Relaxed crystal structures

La3Sb2S (Fddd), relaxed in rev-vdW-DF2:
{"group": "Fddd", "origin": 2, "cell": {"a": 8.909, "b": 12.603, "c": 26.667}, "sites": [["La", "16e", 0.3591, 0.125, 0.125], ["La", "32h", 0.118, 0.3691, 0.2112], ["Sb", "16g", 0.125, 0.125, 0.3768], ["Sb", "16g", 0.125, 0.125, 0.5438], ["S", "16g", 0.125, 0.125, 0.0415]]}

CoSbS (Pmn21), relaxed in r2SCAN+rVV10:
{"group": "Pmn2_1", "cell": {"a": 3.608, "b": 4.827, "c": 5.798}, "sites": [["Co", "2a", 0, 0.2193, 0], ["Sb", "2a", 0, 0.4637, 0.3733], ["S", "2a", 0, 0.043, 0.6355]]}
